Relaxed point defects in CsRb2As2Cl9 (P-3m1)

Each is one defect in a periodic cell, named by the atoms that it adds and removes. Nearby atoms may have rearranged, and its site needn't be the most stable one. Unless it was free, the lattice is the bulk crystal's, which may come from another functional.

S in place of one Cl atom (As8Cl35Cs4Rb8S, charge -1), loosely relaxed in r2SCAN+rVV10:
56
Lattice="-7.2341 0 8.722 -7.2341 0 -8.722 0 -12.5298 0" pbc="T T T"
As -7.424 -8.237 -6.831
Rb -7.231 -4.276 -5.922
Cl -7.207 -10.386 -5.781
Cl -9.144 -1.128 -5.78
Cl -5.325 -1.137 -5.766
S -8.965 -7.354 -5.718
Cl -5.458 -7.341 -5.746
Cl -9.111 -11.477 -2.975
Cl -5.334 -11.459 -2.97
Cl -7.234 -2.231 -2.95
Cl -10.855 -8.494 -2.936
Cl -3.625 -8.49 -2.948
Rb -7.244 -8.443 -2.859
Cl -5.54 -5.16 -2.931
Cl -8.942 -5.147 -2.919
Rb -3.596 -2.065 -2.809
Rb -10.855 -2.034 -2.808
As -3.598 -10.442 -1.672
As -7.235 -4.181 -1.67
As -10.89 -10.432 -1.646
Cl -12.615 -9.437 -0.174
Cl -1.817 -9.436 -0.145
Cs -7.241 -12.507 -0.049
Cl -9.05 -9.393 0.031
Cl -5.417 -9.398 0.017
Cs -10.873 -6.287 0.015
Cl -7.233 -6.27 0.007
Cs -3.59 -6.289 0.017
Cl -12.656 -3.137 0.001
Cl -9.044 -3.123 0.005
Cl -5.419 -3.13 -0.002
Cl -1.806 -3.148 0.004
Cl -10.868 -0.011 0.039
Cl -3.602 -0.011 0.007
As -7.232 -8.356 1.681
As -10.86 -2.087 1.68
As -3.609 -2.086 1.675
Rb -10.965 -10.388 2.792
Rb -3.509 -10.415 2.83
Rb -7.235 -4.152 2.818
Cl -7.227 -10.318 2.944
Cl -9.165 -1.091 2.938
Cl -5.305 -1.09 2.932
Cl -8.929 -7.369 2.955
Cl -5.539 -7.363 2.953
Cl -10.835 -4.058 2.956
Cl -3.625 -4.044 2.953
Cl -9.166 -11.429 5.746
Cl -5.524 -5.119 5.744
Cl -7.245 -2.156 5.744
Cl -5.308 -11.436 5.763
Cl -8.929 -5.145 5.758
Rb -7.225 -8.37 5.893
As -7.227 -4.182 7.045
Cl -7.203 -6.225 8.557
Cs -7.231 -12.514 8.718

S in place of one Cl atom (As8Cl35Cs4Rb8S, charge +1), relaxed in r2SCAN+rVV10:
56
Lattice="-7.2341 0 8.722 -7.2341 0 -8.722 0 -12.5298 0" pbc="T T T"
As -7.289 -8.496 -7.201
Rb -7.289 -3.776 -5.984
Cl -7.098 -10.374 -5.834
Cl -5.284 -1.079 -5.78
Cl -9.169 -1.024 -5.81
S -8.415 -7.224 -5.611
Cl -6.468 -6.78 -5.13
Cl -9.084 -11.505 -2.957
Cl -10.817 -8.571 -3.046
Cl -3.72 -8.482 -3.027
Cl -8.784 -5.157 -3.022
Cl -5.259 -11.453 -2.922
Cl -7.226 -2.154 -2.892
Cl -5.336 -4.94 -2.816
Rb -10.819 -2.13 -2.818
Rb -3.549 -2.071 -2.825
Rb -7.338 -8.587 -2.565
As -3.645 -10.445 -1.752
As -10.846 -10.533 -1.722
As -7.175 -4.131 -1.67
Cl -12.71 -9.511 -0.231
Cl -3.592 -12.495 -0.063
Cs -10.844 -6.292 -0.128
Cl -1.832 -3.14 -0.056
Cl -5.398 -9.447 0.004
Cl -7.215 -6.298 -0.045
Cs -3.64 -6.182 -0.022
Cl -12.662 -3.163 -0.024
Cl -9.083 -3.194 -0.006
Cl -10.837 -0.044 -0.04
Cl -9.107 -9.429 0.071
Cl -5.469 -3.09 0.09
Cs -7.257 -0.029 0.051
Cl -1.852 -9.278 0.411
As -7.235 -8.357 1.647
As -10.851 -2.144 1.645
As -3.631 -2.073 1.659
Rb -10.764 -10.59 2.75
Rb -7.259 -4.207 2.787
Rb -3.756 -10.618 2.882
Cl -7.228 -10.312 2.95
Cl -8.92 -7.363 2.914
Cl -5.493 -7.376 2.883
Cl -10.917 -4.102 2.901
Cl -3.562 -4.015 2.929
Cl -9.136 -1.192 2.933
Cl -5.319 -1.133 2.951
Cl -5.265 -11.554 5.739
Cl -8.917 -5.187 5.725
Cl -5.521 -5.157 5.721
Cl -9.123 -11.361 5.754
Rb -7.145 -8.303 5.779
Cl -7.236 -2.249 5.752
As -7.233 -4.209 6.994
Cl -7.238 -6.356 8.642
Cs -7.212 -0.069 8.671

S in place of one Cl atom (As8Cl35Cs4Rb8S, atomic moments summing to 0.8 μB), relaxed in r2SCAN+rVV10:
56
Lattice="-7.2341 0 8.722 -7.2341 0 -8.722 0 -12.5298 0" pbc="T T T"
As -7.42 -8.254 -6.833
Rb -7.24 -4.218 -5.931
Cl -7.197 -10.342 -5.822
Cl -5.498 -7.407 -5.814
Cl -9.16 -1.122 -5.79
Cl -5.313 -1.124 -5.78
S -8.974 -7.359 -5.75
Cl -9.127 -11.441 -2.96
Cl -10.814 -8.492 -2.956
Cl -3.62 -8.494 -2.953
Cl -8.916 -5.185 -2.953
Cl -5.532 -5.173 -2.956
Cl -7.235 -2.245 -2.961
Cl -5.312 -11.423 -2.948
Rb -7.232 -8.41 -2.809
Rb -10.85 -2.055 -2.814
Rb -3.601 -2.085 -2.81
As -10.881 -10.423 -1.651
As -3.587 -10.439 -1.67
As -7.225 -4.194 -1.691
Cl -12.621 -9.417 -0.136
Cl -1.777 -9.431 -0.096
Cl -10.863 -12.52 -0.007
Cs -7.235 -12.524 -0.039
Cl -9.046 -9.407 0.003
Cl -5.406 -9.407 0.008
Cs -10.844 -6.278 -0.023
Cl -7.221 -6.271 0.003
Cs -3.602 -6.278 -0.006
Cl -1.801 -3.156 0.003
Cl -12.657 -3.143 -0.005
Cl -9.043 -3.13 -0.022
Cl -5.424 -3.138 -0.023
Cl -3.6 0 -0.018
As -7.23 -8.352 1.673
As -10.857 -2.086 1.663
As -3.618 -2.086 1.665
Rb -10.882 -10.434 2.779
Rb -3.572 -10.443 2.811
Rb -7.235 -4.156 2.797
Cl -7.227 -10.312 2.936
Cl -8.929 -7.373 2.936
Cl -5.547 -7.369 2.94
Cl -10.832 -4.041 2.927
Cl -3.628 -4.036 2.933
Cl -9.163 -1.096 2.92
Cl -5.312 -1.096 2.925
Cl -9.166 -11.43 5.747
Cl -5.299 -11.414 5.76
Cl -8.915 -5.169 5.774
Cl -5.527 -5.137 5.754
Cl -7.246 -2.218 5.778
Rb -7.218 -8.361 5.891
As -7.222 -4.21 7.055
Cl -7.188 -6.277 8.635
Cs -7.226 -0.003 8.693
